Relaxed surfaces of Ag3Sn (Pmmn)

Miller indices refer to the conventional cell with roughly a = 4.8 Å, b = 6.0 Å, c = 5.2 Å. A slab's termination, or an adsorbate's site, needn't be the most stable one. Unless it was free, the lattice is the bulk crystal's, which may come from another functional.

A (001) slab (18 Ag and 6 Sn atoms), relaxed in r2SCAN:
24
Lattice="4.8018 0 0 0 6.0047 0 0 0 28.31" pbc="T T F"
Sn 1.2 1.501 7.245
Ag 1.2 4.504 7.438
Ag 3.601 0.033 8.066
Ag 3.601 2.969 8.066
Ag 1.2 0.033 9.85
Ag 1.2 2.969 9.85
Sn 3.601 4.504 10.635
Ag 3.601 1.501 10.653
Sn 1.2 1.501 12.5
Ag 1.2 4.504 12.458
Ag 3.601 0.001 13.276
Ag 3.601 3.002 13.276
Ag 1.2 -0.001 15.034
Ag 1.2 3.003 15.034
Sn 3.601 4.504 15.81
Ag 3.601 1.501 15.852
Sn 1.2 1.501 17.675
Ag 1.2 4.504 17.657
Ag 3.601 3.036 18.46
Ag 3.601 5.971 18.46
Ag 1.2 3.036 20.244
Ag 1.2 5.971 20.244
Ag 3.601 1.501 20.872
Sn 3.601 4.504 21.065

A (001) slab (18 Ag and 6 Sn atoms), relaxed in r2SCAN:
24
Lattice="4.8018 0 0 0 6.0047 0 0 0 28.3653" pbc="T T F"
Ag 1.2 0.002 7.461
Ag 1.2 3 7.461
Sn 3.601 4.504 7.9
Ag 3.601 1.501 8.008
Sn 1.2 1.501 9.936
Ag 1.2 4.504 10
Ag 3.601 3.034 10.66
Ag 3.601 5.973 10.66
Ag 1.2 3.012 12.494
Ag 1.2 5.995 12.494
Ag 3.601 1.501 13.189
Sn 3.601 4.504 13.288
Sn 1.2 1.501 15.077
Ag 1.2 4.504 15.176
Ag 3.601 0.009 15.871
Ag 3.601 2.993 15.871
Ag 1.2 0.032 17.706
Ag 1.2 2.971 17.706
Ag 3.601 1.501 18.366
Sn 3.601 4.504 18.43
Ag 1.2 4.504 20.358
Sn 1.2 1.501 20.465
Ag 3.601 3.005 20.904
Ag 3.601 6.002 20.904

A (100) slab (18 Ag and 6 Sn atoms), relaxed in r2SCAN:
24
Lattice="5.22 0 0 0 6.0047 0 0 0 26.4045" pbc="T T F"
Sn 4.332 1.501 7.047
Ag 1.745 0.016 7.194
Ag 1.745 2.987 7.194
Ag 4.302 4.504 7.18
Sn 0.88 4.504 9.549
Ag 3.472 0.045 9.576
Ag 0.841 1.501 9.579
Ag 3.472 2.957 9.576
Ag 1.759 0.006 11.975
Ag 1.759 2.997 11.975
Ag 4.294 4.504 11.959
Sn 4.356 1.501 12.055
Sn 0.864 4.504 14.35
Ag 0.926 1.501 14.446
Ag 3.461 3.008 14.43
Ag 3.461 5.999 14.43
Ag 1.748 3.048 16.828
Ag 4.379 4.504 16.825
Ag 1.748 5.959 16.828
Sn 4.34 1.501 16.855
Ag 0.918 1.501 19.224
Ag 3.475 3.018 19.21
Ag 3.475 5.989 19.21
Sn 0.888 4.504 19.357

A (021) slab (24 Ag and 8 Sn atoms), relaxed in r2SCAN:
32
Lattice="4.8018 0 0 0 12.0437 0 0 0 23.1113" pbc="T T F"
Sn 3.601 6.077 7.229
Ag 3.601 3.029 7.438
Ag 3.601 12.019 7.415
Ag 3.601 9.015 7.46
Sn 1.2 1.525 7.811
Ag 1.2 4.549 7.903
Ag 1.2 7.524 8.05
Ag 1.2 10.535 8.067
Ag 3.601 4.574 9.818
Ag 3.601 1.526 9.918
Sn 3.601 10.497 9.919
Ag 3.601 7.481 9.955
Ag 1.2 3.002 10.435
Ag 1.2 0.115 10.606
Ag 1.2 9 10.625
Sn 1.2 5.993 10.682
Sn 3.601 3.057 12.429
Ag 3.601 0.05 12.486
Ag 3.601 8.935 12.506
Ag 3.601 6.048 12.676
Ag 1.2 1.569 13.156
Ag 1.2 7.524 13.193
Sn 1.2 10.597 13.192
Ag 1.2 4.476 13.293
Ag 3.601 10.559 15.045
Ag 3.601 1.526 15.061
Ag 3.601 4.501 15.209
Sn 3.601 7.525 15.3
Ag 1.2 0.034 15.651
Ag 1.2 6.021 15.673
Ag 1.2 9.075 15.696
Sn 1.2 2.973 15.882

A (010) slab (36 Ag and 12 Sn atoms), relaxed in r2SCAN:
48
Lattice="4.8018 0 0 0 10.4401 0 0 0 32.4188" pbc="T T F"
Ag 3.601 7.239 7.512
Ag 1.2 8.803 7.506
Sn 1.2 1.006 8.563
Sn 1.2 6.175 8.565
Ag 3.601 4.583 8.8
Ag 3.601 9.772 8.786
Ag 3.601 1.909 10.042
Ag 1.2 3.535 10.018
Ag 3.601 7.116 10.375
Ag 1.2 8.728 10.355
Ag 1.2 0.993 11.554
Ag 1.2 6.124 11.626
Sn 3.601 4.356 11.701
Sn 3.601 9.71 11.732
Ag 3.601 1.798 13.183
Ag 1.2 3.477 13.168
Ag 3.601 6.985 13.257
Ag 1.2 8.653 13.274
Sn 1.2 0.891 14.646
Ag 3.601 4.282 14.729
Sn 1.2 6.074 14.7
Ag 3.601 9.556 14.735
Ag 3.601 1.738 16.2
Ag 1.2 3.437 16.214
Ag 3.601 7.003 16.205
Ag 1.2 8.702 16.219
Ag 1.2 0.884 17.684
Sn 3.601 4.366 17.719
Ag 1.2 6.158 17.69
Sn 3.601 9.55 17.773
Ag 3.601 1.787 19.145
Ag 1.2 3.455 19.162
Ag 1.2 8.642 19.235
Ag 3.601 6.963 19.251
Sn 1.2 0.73 20.687
Sn 1.2 6.084 20.718
Ag 3.601 4.316 20.793
Ag 3.601 9.447 20.865
Ag 1.2 3.324 22.044
Ag 3.601 1.712 22.063
Ag 3.601 6.905 22.401
Ag 1.2 8.531 22.377
Ag 1.2 0.668 23.633
Ag 1.2 5.857 23.619
Sn 3.601 4.265 23.854
Sn 3.601 9.434 23.856
Ag 3.601 1.637 24.913
Ag 1.2 3.201 24.907
